Relaxed structures: P6/mmm MgB2(10-10) on Fm-3m ThO2(111)

4 cells of MgB2(10-10) on 3 of ThO2(111), with [2-42-3] along [1-21]; the film is strained by −2.0% and −3.4% in the plane and +0.1% along its normal. The learned potential PET-MAD placed the film on the substrate, for up to three pairs of terminations. DFT then relaxed up to 6 Å on each side of the interface, with the rest of the substrate held and the rest of the film rigid, and the same atoms of each slab alone.

The interface (40 B, 20 Mg, 36 O and 18 Th atoms), relaxed in r2SCAN+rVV10:
114
Lattice="0 6.8458 0 -5.9287 -3.4229 0 0 0 44.8" pbc="T T F"
O -3.957 0.001 6.793
O -0.005 0.001 6.793
O -1.981 3.424 6.793
Th -3.955 -2.283 7.529
Th -1.979 1.14 7.529
Th -0.003 4.563 7.529
O -1.977 -1.138 8.369
O -3.954 2.284 8.369
O -0.001 2.284 8.369
O -3.952 -2.282 9.88
O -1.976 1.141 9.88
O 0 4.563 9.88
Th -1.978 -1.141 10.698
Th -3.955 2.282 10.698
Th -0.002 2.282 10.698
O -3.952 0 11.514
O 0 0 11.514
O -1.976 3.423 11.514
O -1.976 -1.141 13.128
O -3.952 2.282 13.128
O 0 2.282 13.128
Th -3.952 0 13.935
Th 0 0 13.935
Th -1.976 3.423 13.935
O -3.952 -2.282 14.741
O -1.976 1.141 14.741
O 0 4.564 14.741
O -3.952 0 16.355
O 0 0 16.355
O -1.976 3.423 16.355
Th -3.952 -2.282 17.162
Th -1.976 1.141 17.162
Th 0 4.564 17.162
O -1.976 -1.141 17.969
O -3.952 2.282 17.969
O 0 2.282 17.969
O -3.95 -2.274 19.586
O -1.981 1.143 19.581
O -0.006 4.558 19.586
Th -1.966 -1.131 20.398
Th -3.971 2.292 20.374
Th -0.004 2.267 20.398
O -3.949 0.03 21.224
O -5.926 3.421 21.182
O -2.001 3.404 21.224
O -5.904 -1.219 22.763
O -4.057 2.342 22.818
O -1.896 5.721 22.763
Th -3.982 0.05 23.591
Th -2.035 3.422 23.591
Th -0.015 0.008 23.654
O -2.001 1.154 24.156
O -3.827 -2.06 24.337
O -0.13 4.343 24.337
B -1.896 1.094 25.647
B -3.385 -1.66 25.735
B -0.256 3.759 25.735
B -4.71 2.717 26.134
B -2.595 -0.276 26.372
B -1.06 2.383 26.373
B -5.468 1.466 26.677
B -4.005 4 26.676
Mg -4.776 -0.686 27.42
Mg -0.398 0.228 27.402
Mg -1.796 4.476 27.419
Mg -3.205 1.849 27.486
B -2.553 -0.273 28.274
B -1.042 2.344 28.275
B -5.486 1.49 28.415
B -4.036 4.003 28.415
B -3.275 -1.522 29.217
B -1.793 1.033 29.179
B -0.321 3.594 29.218
B -4.761 2.747 29.285
Mg -5.513 -1.954 30.102
Mg -4.011 0.601 30.108
Mg -2.528 3.17 30.108
Mg -1.066 5.749 30.102
B -3.28 -1.532 30.995
B -1.798 1.035 30.995
B -4.762 2.747 30.995
B -0.315 3.602 30.995
B -2.541 -0.247 31.884
B -5.505 1.465 31.884
B -1.058 2.321 31.884
B -4.023 4.032 31.884
Mg -4.761 -0.674 32.769
Mg -0.314 0.182 32.769
Mg -3.279 1.894 32.769
Mg -1.796 4.461 32.769
B -2.54 -0.247 33.653
B -5.504 1.465 33.653
B -1.058 2.32 33.653
B -4.022 4.032 33.653
B -3.281 -1.53 34.519
B -1.799 1.037 34.519
B -4.763 2.749 34.519
B -0.317 3.604 34.519
Mg -5.501 -1.957 35.377
Mg -4.019 0.61 35.377
Mg -2.537 3.177 35.377
Mg -1.055 5.744 35.377
B -3.28 -1.532 36.306
B -1.798 1.035 36.306
B -4.762 2.747 36.306
B -0.315 3.602 36.306
B -2.537 -0.248 37.09
B -5.501 1.464 37.09
B -1.055 2.319 37.09
B -4.019 4.031 37.09
Mg -4.76 -0.676 38.034
Mg -0.313 0.18 38.034
Mg -3.278 1.891 38.034
Mg -1.796 4.459 38.034

The strained slab of P6/mmm MgB2(10-10) alone (40 B and 20 Mg atoms), relaxed in r2SCAN+rVV10:
60
Lattice="0 6.8458 0 -5.9287 -3.4229 0 0 0 25.6" pbc="T T F"
B -3.326 -1.509 6.761
B -1.844 1.058 6.761
B -4.808 2.77 6.761
B -0.361 3.626 6.761
B -2.585 -0.225 7.249
B -5.549 1.486 7.249
B -1.103 2.342 7.249
B -4.067 4.053 7.249
Mg -4.808 -0.653 8.284
Mg -0.361 0.203 8.284
Mg -3.326 1.914 8.284
Mg -1.844 4.481 8.284
B -2.585 -0.225 9.147
B -5.549 1.486 9.147
B -1.103 2.342 9.147
B -4.067 4.053 9.147
B -3.326 -1.509 9.998
B -1.844 1.058 9.997
B -4.808 2.77 9.997
B -0.362 3.626 9.997
Mg -5.55 -1.936 10.907
Mg -4.068 0.631 10.907
Mg -2.585 3.198 10.907
Mg -1.103 5.765 10.907
B -3.326 -1.509 11.778
B -1.844 1.058 11.778
B -4.809 2.77 11.778
B -0.362 3.625 11.778
B -2.587 -0.224 12.667
B -5.552 1.488 12.667
B -1.105 2.344 12.667
B -4.07 4.055 12.667
Mg -4.808 -0.651 13.552
Mg -0.361 0.205 13.552
Mg -3.325 1.917 13.552
Mg -1.843 4.484 13.552
B -2.587 -0.224 14.436
B -5.551 1.488 14.436
B -1.105 2.343 14.436
B -4.069 4.055 14.436
B -3.328 -1.507 15.302
B -1.845 1.06 15.302
B -4.81 2.772 15.302
B -0.363 3.627 15.302
Mg -5.548 -1.934 16.16
Mg -4.066 0.633 16.16
Mg -2.584 3.2 16.16
Mg -1.102 5.767 16.16
B -3.327 -1.509 17.088
B -1.844 1.058 17.088
B -4.809 2.77 17.088
B -0.362 3.625 17.088
B -2.584 -0.225 17.872
B -5.548 1.487 17.872
B -1.102 2.342 17.872
B -4.066 4.054 17.872
Mg -4.807 -0.653 18.817
Mg -0.36 0.203 18.817
Mg -3.325 1.914 18.817
Mg -1.842 4.482 18.817

The interface (40 B, 20 Mg, 36 O and 18 Th atoms), relaxed in r2SCAN+rVV10:
114
Lattice="0 6.8458 0 -5.9287 -3.4229 0 0 0 44.8" pbc="T T F"
O -3.957 0.001 6.578
O -0.005 0.001 6.578
O -1.981 3.424 6.578
Th -3.955 -2.283 7.313
Th -1.979 1.14 7.313
Th -0.003 4.563 7.313
O -1.977 -1.138 8.154
O -3.954 2.284 8.154
O -0.001 2.284 8.154
O -3.952 -2.282 9.664
O -1.976 1.141 9.664
O 0 4.563 9.664
Th -1.978 -1.141 10.482
Th -3.955 2.282 10.482
Th -0.002 2.282 10.482
O -3.952 0 11.299
O 0 0 11.299
O -1.976 3.423 11.299
O -1.976 -1.141 12.912
O -3.952 2.282 12.912
O 0 2.282 12.912
Th -3.952 0 13.719
Th 0 0 13.719
Th -1.976 3.423 13.719
O -3.952 -2.282 14.526
O -1.976 1.141 14.526
O 0 4.564 14.526
O -3.952 0 16.14
O 0 0 16.14
O -1.976 3.423 16.14
Th -3.952 -2.282 16.947
Th -1.976 1.141 16.947
Th 0 4.564 16.947
O -1.976 -1.141 17.753
O -3.952 2.282 17.753
O 0 2.282 17.753
O -3.952 -2.282 19.361
O -5.925 1.144 19.363
O -1.976 1.137 19.363
Th -3.946 2.284 20.169
Th -0.004 2.285 20.168
Th -1.974 5.699 20.17
O -5.923 -3.407 20.995
O -3.962 -0.012 20.995
O -1.966 3.417 20.968
O -3.888 2.299 22.535
O -1.956 5.642 22.535
O -0.051 2.313 22.601
Th -3.968 -0.003 23.375
Th -0.005 0.016 23.374
Th -2.004 3.438 23.367
O -3.936 4.557 24.12
O -2.017 0.968 24.183
O -5.797 1.266 24.186
Mg -2.214 0.29 26.233
Mg -5.298 1.79 26.235
Mg -3.777 4.473 26.195
Mg -0.771 2.74 26.454
B -4.455 -0.256 27.213
B -0.021 0.581 27.213
B -3.031 2.351 27.253
B -1.566 4.89 27.255
B -3.746 1.039 28.045
B -0.787 6.166 28.045
B -5.195 -1.553 28.052
B -2.301 3.622 28.09
Mg -3.008 -1.095 28.952
Mg -1.526 1.461 28.965
Mg -4.498 3.169 28.951
Mg -0.042 4.032 28.966
B -5.223 -1.537 29.835
B -3.747 1.037 29.843
B -0.785 6.167 29.843
B -2.276 3.607 29.859
B -4.491 -0.249 30.749
B -0.043 0.609 30.749
B -3.012 2.319 30.756
B -1.527 4.89 30.756
Mg -2.268 0.182 31.627
Mg -5.232 1.893 31.627
Mg -0.785 2.749 31.627
Mg -3.75 4.46 31.627
B -4.492 -0.249 32.514
B -0.045 0.607 32.514
B -3.01 2.318 32.514
B -1.528 4.886 32.514
B -5.235 -1.531 33.403
B -3.753 1.037 33.403
B -2.271 3.604 33.403
B -0.789 6.171 33.403
Mg -3.009 -1.104 34.253
Mg -1.527 1.464 34.253
Mg -4.491 3.175 34.253
Mg -0.045 4.031 34.253
B -5.233 -1.532 35.162
B -3.751 1.035 35.162
B -2.269 3.602 35.162
B -0.786 6.169 35.162
B -4.492 -0.248 36.019
B -0.045 0.608 36.019
B -3.009 2.319 36.019
B -1.527 4.886 36.019
Mg -2.267 0.18 36.859
Mg -5.231 1.892 36.859
Mg -0.784 2.747 36.859
Mg -3.749 4.459 36.859
B -4.491 -0.25 37.886
B -0.044 0.606 37.886
B -3.009 2.317 37.886
B -1.526 4.885 37.886
B -5.233 -1.532 38.399
B -3.751 1.035 38.399
B -2.269 3.602 38.399
B -0.786 6.17 38.399

The strained slab of P6/mmm MgB2(10-10) alone (40 B and 20 Mg atoms), relaxed in r2SCAN+rVV10:
60
Lattice="0 6.8458 0 -5.9287 -3.4229 0 0 0 25.6" pbc="T T F"
Mg -2.246 0.174 6.682
Mg -5.211 1.885 6.682
Mg -0.764 2.741 6.682
Mg -3.728 4.452 6.682
B -4.469 -0.254 7.686
B -0.023 0.602 7.687
B -2.987 2.313 7.686
B -1.505 4.88 7.687
B -5.21 -1.537 8.465
B -3.728 1.029 8.465
B -2.247 3.596 8.465
B -0.764 6.164 8.465
Mg -2.987 -1.11 9.389
Mg -1.505 1.458 9.389
Mg -4.47 3.169 9.389
Mg -0.023 4.025 9.389
B -5.211 -1.538 10.274
B -3.728 1.03 10.274
B -2.246 3.597 10.274
B -0.764 6.164 10.274
B -4.47 -0.254 11.162
B -0.023 0.602 11.162
B -2.987 2.313 11.162
B -1.505 4.88 11.162
Mg -2.246 0.175 12.046
Mg -5.21 1.887 12.046
Mg -0.764 2.743 12.046
Mg -3.728 4.454 12.046
B -4.47 -0.255 12.932
B -0.024 0.601 12.932
B -2.988 2.312 12.932
B -1.506 4.879 12.932
B -5.213 -1.537 13.821
B -3.731 1.03 13.821
B -2.249 3.598 13.821
B -0.767 6.165 13.821
Mg -2.987 -1.11 14.671
Mg -1.505 1.457 14.671
Mg -4.469 3.169 14.671
Mg -0.023 4.024 14.671
B -5.211 -1.539 15.58
B -3.729 1.028 15.58
B -2.247 3.596 15.58
B -0.765 6.163 15.58
B -4.47 -0.254 16.437
B -0.023 0.601 16.437
B -2.988 2.313 16.437
B -1.505 4.88 16.437
Mg -2.245 0.174 17.277
Mg -5.209 1.885 17.277
Mg -0.763 2.741 17.277
Mg -3.727 4.453 17.277
B -4.469 -0.256 18.305
B -0.023 0.6 18.305
B -2.987 2.311 18.305
B -1.505 4.878 18.305
B -5.211 -1.538 18.818
B -3.729 1.029 18.818
B -2.247 3.596 18.818
B -0.765 6.163 18.818
